Relaxed structures from a DFT study of SO2 adsorbed on a free monolayer of MoS2

They can include metastable forms and reference structures, such as a clean host or a free molecule. Learned potentials proposed many of the starting structures, and made any amorphous part.

A slab (Mo16O2S33), relaxed in r2SCAN+rVV10 with the first atom held:
51
Lattice="12.6927 0 0 -6.3464 10.9922 0 0 0 20" pbc="T T F"
S 1.587 0.916 5
S 4.76 0.918 4.998
S 7.934 0.917 4.999
S 11.106 0.917 5
S 0 3.663 5
S 3.173 3.664 4.999
S 6.347 3.664 4.999
S 9.52 3.664 5
S -1.586 6.412 4.999
S 1.587 6.411 4.998
S 4.761 6.412 4.998
S 7.933 6.412 5
S -3.173 9.16 4.997
S 0.001 9.16 4.997
S 3.173 9.161 4.998
S 6.347 9.159 5.003
Mo 0.001 1.831 6.556
Mo 3.174 1.832 6.555
Mo 6.347 1.833 6.554
Mo 9.52 1.833 6.555
Mo -1.587 4.58 6.555
Mo 1.587 4.58 6.554
Mo 4.76 4.58 6.554
Mo 7.933 4.58 6.555
Mo -3.173 7.329 6.554
Mo 0 7.328 6.553
Mo 3.174 7.328 6.553
Mo 6.347 7.324 6.557
Mo -4.755 10.077 6.555
Mo -1.585 10.077 6.552
Mo 1.587 10.076 6.554
Mo 4.757 10.078 6.555
S 1.589 0.916 8.112
S 4.761 0.915 8.109
S 7.932 0.916 8.11
S 11.105 0.917 8.111
S 0.001 3.664 8.11
S 3.174 3.664 8.11
S 6.346 3.664 8.111
S 9.52 3.665 8.111
S -1.586 6.413 8.11
S 1.587 6.412 8.109
S 4.756 6.409 8.11
S 7.937 6.411 8.112
S -3.167 9.16 8.109
S 0 9.16 8.108
S 3.172 9.159 8.11
S 6.346 9.161 8.103
O 6.157 7.091 11.104
S 6.763 8.39 11.238
O -4.496 8.491 11.163

A slab (Mo16O2S33), relaxed in r2SCAN+rVV10 with the first atom held:
51
Lattice="12.6927 0 0 -6.3464 10.9922 0 0 0 20" pbc="T T F"
S 1.587 0.916 5
S 4.759 0.916 4.996
S 7.933 0.915 4.996
S 11.106 0.916 4.998
S -0.001 3.664 4.994
S 3.173 3.663 4.997
S 6.345 3.664 4.996
S 9.518 3.663 4.995
S -1.587 6.412 4.995
S 1.587 6.411 4.996
S 4.759 6.411 4.997
S 7.932 6.411 4.997
S -3.174 9.159 4.996
S 0 9.16 4.996
S 3.174 9.16 4.998
S 6.345 9.159 4.997
Mo -1.588 4.58 6.549
Mo -0.003 1.835 6.553
Mo 3.177 1.833 6.554
Mo 6.347 1.831 6.551
Mo 9.519 1.832 6.552
Mo 1.586 4.579 6.551
Mo 4.759 4.579 6.553
Mo 7.932 4.579 6.552
Mo -3.173 7.327 6.551
Mo 0 7.327 6.551
Mo 3.173 7.327 6.553
Mo 6.346 7.327 6.553
Mo -4.76 10.071 6.551
Mo -1.587 10.076 6.55
Mo 1.587 10.076 6.552
Mo 4.76 10.076 6.553
S 1.586 0.914 8.099
S 4.764 0.913 8.107
S 7.932 0.916 8.108
S 11.105 0.917 8.109
S -0.003 3.668 8.106
S 3.172 3.667 8.109
S 6.346 3.663 8.108
S 9.519 3.664 8.107
S -1.587 6.411 8.106
S 1.586 6.411 8.108
S 4.759 6.411 8.108
S 7.933 6.411 8.108
S -3.172 9.159 8.108
S -0.001 9.159 8.106
S 3.173 9.16 8.108
S 6.346 9.158 8.108
O 3.449 1.716 11.119
O 1.256 2.862 11.147
S 2.016 1.643 11.234

A slab (Mo16O2S33), relaxed in r2SCAN+rVV10 with the first atom held:
51
Lattice="12.6927 0 0 -6.3464 10.9922 0 0 0 20" pbc="T T F"
S 1.587 0.916 5
S 4.76 0.917 5.001
S 7.933 0.916 5.002
S 11.106 0.915 5.001
S 0.001 3.664 5.002
S 3.174 3.666 5
S 6.346 3.665 5.001
S 9.517 3.665 5
S -1.587 6.415 5
S 1.588 6.414 5.002
S 4.76 6.414 5.003
S 7.932 6.414 5.002
S -3.173 9.161 5.002
S 0.001 9.161 5.002
S 3.174 9.161 5.003
S 6.346 9.161 5.003
Mo 0 1.828 6.556
Mo 3.173 1.833 6.555
Mo 6.347 1.833 6.557
Mo 9.521 1.833 6.556
Mo -1.591 4.584 6.553
Mo 1.591 4.583 6.556
Mo 4.76 4.581 6.557
Mo 7.932 4.581 6.557
Mo -3.174 7.33 6.557
Mo 0.001 7.328 6.557
Mo 3.173 7.329 6.559
Mo 6.346 7.329 6.558
Mo -4.76 10.077 6.557
Mo -1.587 10.077 6.557
Mo 1.587 10.077 6.558
Mo 4.76 10.077 6.558
S 1.59 0.916 8.113
S 4.759 0.917 8.112
S 7.933 0.917 8.112
S 11.106 0.916 8.114
S -0.003 3.666 8.096
S 3.176 3.663 8.113
S 6.346 3.665 8.113
S 9.519 3.665 8.112
S -1.587 6.414 8.112
S 1.587 6.413 8.114
S 4.76 6.413 8.114
S 7.933 6.413 8.113
S -3.173 9.162 8.113
S 0 9.161 8.112
S 3.173 9.161 8.114
S 6.347 9.162 8.114
O 0.239 1.938 11.198
S 0.299 3.376 11.233
O 1.59 4.012 11.241

A slab (Mo16O2S33), relaxed in r2SCAN+rVV10 with the first atom held:
51
Lattice="12.6927 0 0 -6.3464 10.9922 0 0 0 20" pbc="T T F"
S 1.587 0.916 5
S 4.761 0.916 5
S 7.934 0.915 5.005
S 11.108 0.917 5
S 0.001 3.665 5.002
S 3.174 3.666 5.001
S 6.347 3.664 5.003
S 9.521 3.666 5.002
S -1.585 6.413 5.003
S 1.587 6.413 5.002
S 4.761 6.412 5.002
S 7.934 6.412 5.003
S -3.172 9.16 5.002
S 0.002 9.161 5.003
S 3.173 9.16 5.001
S 6.348 9.16 5.001
Mo 0.001 1.833 6.556
Mo 3.173 1.833 6.554
Mo 6.343 1.833 6.558
Mo 9.524 1.834 6.557
Mo -1.585 4.581 6.558
Mo 1.588 4.581 6.557
Mo 4.76 4.581 6.558
Mo 7.934 4.58 6.558
Mo -3.172 7.329 6.558
Mo 0.001 7.329 6.558
Mo 3.175 7.328 6.557
Mo 6.347 7.328 6.557
Mo -4.758 10.077 6.556
Mo -1.585 10.078 6.557
Mo 1.588 10.072 6.56
Mo 4.761 10.076 6.555
S 1.588 0.917 8.111
S 4.755 0.917 8.111
S 7.935 0.918 8.105
S 11.109 0.915 8.113
S 0.002 3.665 8.112
S 3.173 3.664 8.112
S 6.346 3.665 8.114
S 9.522 3.666 8.113
S -1.585 6.413 8.114
S 1.588 6.413 8.114
S 4.761 6.413 8.113
S 7.934 6.413 8.113
S -3.172 9.162 8.113
S -0.002 9.159 8.115
S 3.179 9.158 8.112
S 6.347 9.161 8.112
O 1.801 9.888 11.114
S 7.521 0.186 11.241
O 6.086 0.264 11.164
